Relaxed structures: I4/m Nb5Se4(100) on Fm-3m ZrO2(110)

1 cell of Nb5Se4(100) on 2 of ZrO2(110), with [001] along [1-10]; the film is strained by +4.3% and +2.6% in the plane and −3.7% along its normal. The learned potential PET-MAD placed the film on the substrate, for up to three pairs of terminations. DFT then relaxed up to 6 Å on each side of the interface, with the rest of the substrate held and the rest of the film rigid, and the same atoms of each slab alone.

The interface (15 Nb, 44 O, 12 Se and 22 Zr atoms), relaxed in r2SCAN+rVV10:
93
Lattice="3.5926 0 0 0 10.1614 0 0 0 50.4" pbc="T T F"
O 1.797 1.227 7.455
O 1.796 3.863 7.455
O 1.797 6.308 7.455
O 1.796 8.944 7.455
Zr 0.001 5.079 7.719
Zr 0.001 10.16 7.719
Zr 1.798 2.539 9.109
Zr 1.798 7.62 9.109
O 0.001 1.272 9.292
O 0.002 3.796 9.291
O 0.001 6.353 9.292
O 0.002 8.877 9.291
O 1.797 1.271 11.086
O 1.797 3.819 11.086
O 1.797 6.352 11.086
O 1.797 8.9 11.086
Zr 0 0 11.159
Zr 0 5.081 11.159
O 0 1.27 12.874
Zr 1.796 2.54 12.874
O 0 3.811 12.874
O 0 6.351 12.874
Zr 1.796 7.621 12.874
O 0 8.891 12.874
Zr 0 0 14.67
O 1.796 1.27 14.67
O 1.796 3.811 14.67
Zr 0 5.081 14.67
O 1.796 6.351 14.67
O 1.796 8.891 14.67
O 0 1.27 16.467
Zr 1.796 2.54 16.467
O 0 3.811 16.467
O 0 6.351 16.467
Zr 1.796 7.621 16.467
O 0 8.891 16.467
Zr 0 0 18.263
O 1.796 1.27 18.263
O 1.796 3.811 18.263
Zr 0 5.081 18.263
O 1.796 6.351 18.263
O 1.796 8.891 18.263
O 0 1.27 20.059
Zr 1.796 2.54 20.059
O 0 3.811 20.059
O 0 6.351 20.059
Zr 1.796 7.621 20.059
O 0 8.891 20.059
O 1.796 6.143 21.75
O 1.796 3.612 21.84
Zr 0 5.125 21.779
O 1.796 8.697 21.894
Zr 0 10.033 21.855
O 1.796 1.068 22.056
O 0 3.985 23.532
O 0 6.607 23.623
Zr 1.796 2.69 23.691
O 0 9.184 23.776
Zr 1.796 7.785 23.975
O 0 1.567 24.236
Zr 0 5.144 25.223
O 1.796 3.857 25.278
O 1.796 6.331 25.476
O 1.796 9.033 25.567
Zr 0 0.152 25.675
O 1.796 1.08 26.535
Se 0 3.787 27.626
Nb 1.797 1.884 28.567
Nb 1.797 4.4 29.389
Se 0 0.108 29.692
Nb 0 2.682 30.63
Se 0 5.46 31.111
Nb 1.797 0.766 31.699
Nb 1.796 3.929 32.435
Se 1.797 8.415 32.57
Se 0 2.075 33.307
Nb 0 6.579 33.485
Nb 0.001 9.73 34.115
Se 1.795 5.024 34.768
Nb 1.797 7.799 35.333
Se 1.797 0.411 35.899
Nb 0.003 5.865 36.552
Nb 0.002 9.047 37.215
Se 3.59 3.272 37.266
Se 1.797 7.222 38.063
Nb 1.796 1.434 38.236
Nb 1.795 4.647 38.79
Se 3.59 0.008 39.664
Nb 0 2.745 39.945
Se 3.59 5.349 40.703
Nb 1.796 1.121 41.388
Nb 1.794 3.622 41.866
Se 0.001 2.073 43.194

The strained slab of I4/m Nb5Se4(100) alone (15 Nb and 12 Se atoms), relaxed in r2SCAN+rVV10:
27
Lattice="3.5926 0 0 0 10.1614 0 0 0 28.8" pbc="T T F"
Se 3.591 3.693 6.495
Nb 1.795 2.162 7.824
Nb 1.795 4.621 8.298
Se 3.592 0.415 8.967
Nb 3.591 3.05 9.747
Se 3.591 5.815 10.03
Nb 1.795 1.142 10.9
Nb 1.795 4.395 11.466
Se 1.795 8.757 11.665
Se 3.591 2.505 12.437
Nb 3.591 6.884 12.504
Nb 3.592 10.094 13.184
Se 1.794 5.388 13.837
Nb 1.795 8.163 14.402
Se 1.795 0.775 14.968
Nb 0.001 6.229 15.621
Se 3.588 3.636 16.335
Nb 0 9.412 16.285
Se 1.796 7.586 17.132
Nb 1.794 1.798 17.305
Nb 1.793 5.011 17.859
Se 3.588 0.372 18.734
Nb 3.591 3.109 19.014
Se 3.588 5.713 19.772
Nb 1.794 1.484 20.458
Nb 1.792 3.986 20.935
Se 3.592 2.437 22.263
